Relaxed structures: Im-3m Li(110) on Pm-3m CoAl(111)

8 cells of Li(110) on 5 of CoAl(111), with [001] along [1-21]; the film is strained by +1.4% and −0.7% in the plane and +0.3% along its normal. The learned potential PET-MAD placed the film on the substrate, for up to three pairs of terminations. DFT then relaxed up to 6 Å on each side of the interface, with the rest of the substrate held and the rest of the film rigid, and the same atoms of each slab alone.

The interface (Al40Co40Li40), relaxed in r2SCAN+rVV10:
120
Lattice="0 6.899 0 -9.9579 -3.4495 0 0 0 35.84" pbc="T T F"
Al -7.967 0 6.665
Al -3.984 0 6.665
Al -0.001 -0.001 6.665
Al -5.976 3.449 6.665
Al -1.992 3.449 6.665
Co -5.975 -1.151 7.503
Co -7.966 2.298 7.503
Co -3.983 2.298 7.503
Co 0 2.298 7.503
Co -1.992 5.748 7.503
Al -7.967 -2.299 8.171
Al -5.976 1.15 8.171
Al -1.992 1.15 8.171
Al -3.984 4.6 8.171
Al -0.001 4.6 8.171
Co -7.966 0.001 9.1
Co -3.983 0.001 9.1
Co 0 0.001 9.1
Co -5.974 3.45 9.1
Co -1.991 3.45 9.1
Al -5.975 -1.149 9.867
Al -7.966 2.3 9.867
Al -3.983 2.3 9.867
Al 0 2.3 9.867
Al -1.992 5.75 9.867
Co -7.966 -2.3 10.687
Co -5.975 1.15 10.687
Co -1.991 1.15 10.687
Co -3.983 4.599 10.687
Co 0 4.599 10.687
Al -7.967 0 11.492
Al -3.984 0 11.492
Al -0.001 -0.001 11.492
Al -5.976 3.449 11.492
Al -1.992 3.449 11.492
Co -5.975 -1.15 12.296
Co -7.966 2.3 12.296
Co -3.983 2.3 12.296
Co 0 2.3 12.296
Co -1.992 5.749 12.296
Al -7.966 -2.3 13.109
Al -5.975 1.15 13.109
Al -1.992 1.15 13.109
Al -3.983 4.599 13.109
Al 0 4.599 13.109
Co -7.966 0 13.917
Co -3.983 0 13.919
Co 0 0 13.917
Co -5.973 3.45 13.92
Co -1.993 3.45 13.92
Al -5.974 -1.148 14.748
Al -7.964 2.299 14.743
Al -0.003 2.3 14.743
Al -1.992 5.751 14.749
Al -3.983 2.298 14.751
Co -7.965 -2.3 15.522
Co -5.974 1.15 15.539
Co -1.993 1.151 15.539
Co -3.983 4.598 15.524
Co -0.002 4.6 15.523
Al -7.965 0.002 16.371
Al -3.984 0.004 16.375
Al -0.003 0.002 16.372
Al -5.973 3.448 16.383
Al -1.994 3.448 16.383
Co -5.973 -1.142 17.149
Co -7.964 2.298 17.135
Co -0.004 2.298 17.135
Co -1.996 5.758 17.15
Co -3.984 2.291 17.158
Al -7.958 -2.296 17.979
Al -3.984 4.592 17.974
Al -0.009 4.604 17.979
Al -5.98 1.157 18.061
Al -1.988 1.158 18.062
Co -7.994 -0.003 18.743
Co -3.985 -0.048 18.747
Co -9.933 3.448 18.747
Co -5.957 3.486 18.772
Co -2.013 3.488 18.771
Li -7.922 2.307 19.581
Li -0.048 2.31 19.581
Li -6.003 -1.07 19.688
Li -3.98 2.154 19.65
Li -1.965 5.832 19.687
Li -8.097 -2.317 20.493
Li -9.833 1.134 20.493
Li -3.98 4.448 20.487
Li -6.186 1.258 21
Li -1.775 1.25 21.006
Li -3.99 -0.393 22.038
Li -8.334 -0.295 22.159
Li -9.58 3.151 22.162
Li -6.207 4.184 22.175
Li -1.759 4.189 22.18
Li -3.978 2.524 22.404
Li -8.949 -2.452 24.563
Li -6.459 -0.727 24.563
Li -8.949 0.998 24.563
Li -3.97 0.998 24.563
Li -6.459 2.722 24.563
Li -1.48 2.722 24.563
Li -3.97 4.447 24.563
Li -1.48 6.172 24.563
Li -8.951 -0.724 26.985
Li -3.972 -0.724 26.985
Li -6.462 1 26.985
Li -1.483 1 26.985
Li -8.951 2.725 26.985
Li -3.972 2.725 26.985
Li -6.462 4.45 26.985
Li -1.483 4.45 26.985
Li -8.959 -2.447 29.353
Li -6.469 -0.723 29.353
Li -8.959 1.002 29.353
Li -3.98 1.002 29.353
Li -6.469 2.727 29.353
Li -1.49 2.727 29.353
Li -3.98 4.452 29.353
Li -1.49 6.176 29.353

The strained slab of Im-3m Li(110) alone (Li40), relaxed in r2SCAN+rVV10:
40
Lattice="0 6.899 0 -9.9579 -3.4495 0 0 0 23.04" pbc="T T F"
Li -8.96 -2.4 6.734
Li -6.47 -0.675 6.734
Li -8.96 1.05 6.734
Li -3.981 1.05 6.734
Li -6.47 2.774 6.734
Li -1.491 2.774 6.734
Li -3.981 4.499 6.734
Li -1.491 6.224 6.734
Li -8.952 -0.677 9.1
Li -3.973 -0.677 9.1
Li -6.463 1.048 9.1
Li -1.483 1.048 9.1
Li -8.952 2.772 9.1
Li -3.973 2.772 9.1
Li -6.463 4.497 9.1
Li -1.483 4.497 9.1
Li -8.949 -2.405 11.517
Li -6.459 -0.681 11.517
Li -8.949 1.044 11.517
Li -3.97 1.044 11.517
Li -6.459 2.769 11.517
Li -1.48 2.769 11.517
Li -3.97 4.494 11.517
Li -1.48 6.218 11.517
Li -8.951 -0.678 13.939
Li -3.972 -0.678 13.939
Li -6.462 1.047 13.939
Li -1.482 1.047 13.939
Li -8.951 2.772 13.939
Li -3.972 2.772 13.939
Li -6.462 4.497 13.939
Li -1.482 4.497 13.939
Li -8.959 -2.401 16.306
Li -6.469 -0.676 16.306
Li -8.959 1.049 16.306
Li -3.98 1.049 16.306
Li -6.469 2.773 16.306
Li -1.49 2.773 16.306
Li -3.98 4.498 16.306
Li -1.49 6.223 16.306

The interface (Al40Co40Li40), relaxed in r2SCAN+rVV10:
120
Lattice="0 6.899 0 -9.9579 -3.4495 0 0 0 38.4" pbc="T T F"
Co -7.967 -2.3 7.64
Co -5.975 1.15 7.64
Co -1.992 1.15 7.64
Co -3.984 4.599 7.64
Co -0.001 4.599 7.64
Al -7.966 0 8.25
Al -3.983 0 8.25
Al 0 0 8.25
Al -5.975 3.45 8.25
Al -1.992 3.45 8.25
Co -5.974 -1.15 9.091
Co -7.966 2.3 9.091
Co -3.982 2.3 9.091
Co 0.001 2.3 9.091
Co -1.991 5.749 9.091
Al -7.967 -2.3 9.92
Al -5.975 1.15 9.92
Al -1.992 1.15 9.92
Al -3.983 4.599 9.92
Al 0 4.599 9.92
Co -7.966 0 10.748
Co -3.983 0 10.748
Co 0 0 10.748
Co -5.974 3.45 10.748
Co -1.991 3.45 10.748
Al -5.975 -1.15 11.514
Al -7.967 2.3 11.514
Al -3.983 2.3 11.514
Al 0 2.3 11.514
Al -1.992 5.749 11.514
Co -7.966 -2.3 12.35
Co -5.974 1.15 12.35
Co -1.991 1.15 12.35
Co -3.983 4.6 12.35
Co 0.001 4.6 12.35
Al -7.966 0 13.148
Al -3.983 0 13.148
Al 0 0 13.148
Al -5.975 3.45 13.148
Al -1.992 3.45 13.148
Co -5.975 -1.15 13.961
Co -7.966 2.3 13.961
Co -3.983 2.3 13.961
Co 0 2.3 13.961
Co -1.992 5.749 13.961
Al -7.965 -2.3 14.776
Al -5.975 1.152 14.777
Al -1.991 1.152 14.777
Al -3.983 4.599 14.775
Al -0.001 4.599 14.776
Co -7.967 0 15.579
Co -3.983 0.001 15.58
Co 0.001 0 15.58
Co -5.975 3.453 15.586
Co -1.992 3.453 15.586
Al -5.974 -1.147 16.414
Al -7.967 2.299 16.412
Al -3.983 2.301 16.403
Al 0 2.299 16.412
Al -1.993 5.752 16.414
Co -7.961 -2.303 17.184
Co -5.979 1.159 17.185
Co -1.988 1.159 17.186
Co -3.984 4.599 17.185
Co -0.007 4.596 17.184
Al -7.966 -0.001 18.062
Al -3.984 0 18.067
Al -5.979 3.455 18.111
Al -1.988 3.455 18.11
Al -0.001 6.898 18.063
Co -9.949 -1.162 18.822
Co -5.981 -1.128 18.821
Co -7.977 2.287 18.822
Co -3.984 2.29 18.785
Co -1.987 5.772 18.822
Al -7.961 -2.312 19.586
Al -5.949 1.186 19.603
Al -2.018 1.188 19.603
Al -3.984 4.584 19.565
Al -0.008 4.587 19.587
Li -7.957 -0.024 20.801
Li -0.013 6.871 20.803
Li -3.982 -0.024 20.882
Li -5.944 -1.825 21.381
Li -7.463 2.563 21.386
Li -3.99 2.629 21.388
Li -0.496 2.558 21.388
Li -2.024 5.061 21.381
Li -8.705 -1.943 23.479
Li -6.469 0.099 23.541
Li -1.508 0.1 23.539
Li -9.229 1.511 23.472
Li -3.988 5.073 23.674
Li -3.989 1.475 23.864
Li -6.327 3.281 23.891
Li -1.644 3.274 23.889
Li -6.429 -1.869 26.166
Li -8.918 -0.144 26.166
Li -3.939 -0.144 26.166
Li -6.429 1.581 26.166
Li -1.45 1.581 26.166
Li -8.918 3.305 26.166
Li -3.939 3.305 26.166
Li -1.45 5.03 26.166
Li -8.921 -1.866 28.588
Li -6.431 -0.141 28.588
Li -1.452 -0.141 28.588
Li -8.921 1.583 28.588
Li -3.942 1.583 28.588
Li -6.431 3.308 28.588
Li -1.452 3.308 28.588
Li -3.942 5.033 28.588
Li -6.439 -1.865 30.956
Li -8.928 -0.14 30.956
Li -3.949 -0.14 30.956
Li -6.439 1.585 30.956
Li -1.46 1.585 30.956
Li -8.928 3.31 30.956
Li -3.949 3.31 30.956
Li -1.46 5.035 30.956
